Relaxed point defects in MgFeIr2 (Fm-3m)

Each is one defect in a periodic cell, named by the atoms that it adds and removes. Nearby atoms may have rearranged, and its site needn't be the most stable one. Unless it was free, the lattice is the bulk crystal's, which may come from another functional.

One Ir vacancy (Fe16Ir31Mg16, net moment 66.8 μB), relaxed in r2SCAN:
63
Lattice="-6.0652 6.0652 -6.0652 6.0652 6.0652 -6.0652 6.0652 -6.0652 -6.0652" pbc="T T T"
Ir 4.572 4.572 -16.688
Mg 6.049 3.027 -15.147
Mg 3.027 6.049 -15.147
Fe 6.046 6.046 -15.144
Ir 4.525 1.525 -13.623
Ir 1.525 4.525 -13.623
Ir 4.513 4.513 -13.611
Fe 6.071 3.037 -12.135
Mg 6.049 6.049 -12.125
Fe 3.037 6.071 -12.135
Mg 0.132 0.132 -11.998
Mg 2.901 2.901 -11.998
Ir 4.525 -1.493 -10.605
Ir 4.599 1.516 -10.614
Ir 7.582 1.516 -10.614
Ir 10.564 1.516 -10.614
Ir -1.493 4.525 -10.605
Ir 4.525 4.525 -10.623
Ir 1.516 4.599 -10.614
Ir 1.516 7.582 -10.614
Ir 1.516 10.564 -10.614
Mg 2.901 0.132 -9.23
Mg 0.132 2.901 -9.23
Mg 6.049 -3.017 -9.103
Fe 6.071 -0.004 -9.093
Mg 6.071 3.049 -9.082
Fe 3.051 3.051 -9.079
Mg -3.017 6.049 -9.103
Fe -0.004 6.071 -9.093
Mg 3.049 6.071 -9.082
Fe 6.061 6.061 -9.103
Ir 4.572 -4.558 -7.558
Ir 1.525 -1.493 -7.605
Ir 4.513 -1.481 -7.617
Ir -1.493 1.525 -7.605
Ir 4.525 1.507 -7.605
Ir 7.582 1.516 -7.582
Ir -1.481 4.513 -7.617
Ir 1.507 4.525 -7.605
Ir -4.558 4.572 -7.558
Ir 1.516 7.582 -7.582
Ir 1.516 1.516 -7.531
Ir 4.585 4.585 -7.546
Mg 3.027 -3.017 -6.081
Fe 6.046 -3.014 -6.084
Fe 3.037 -0.004 -6.06
Mg 6.049 0.006 -6.081
Mg -3.017 3.027 -6.081
Fe -0.004 3.037 -6.06
Mg 3.049 3.049 -6.06
Fe 6.061 3.027 -6.07
Fe -3.014 6.046 -6.084
Mg 0.006 6.049 -6.081
Fe 3.027 6.061 -6.07
Ir 1.516 -1.516 -4.549
Ir -1.516 1.516 -4.549
Ir 1.516 1.516 -4.549
Ir 4.549 1.516 -4.549
Ir 1.516 4.549 -4.549
Fe 3.027 -3.028 -3.028
Fe -3.028 3.027 -3.028
Fe 3.037 3.037 -3.038
Ir 1.516 1.516 -1.567
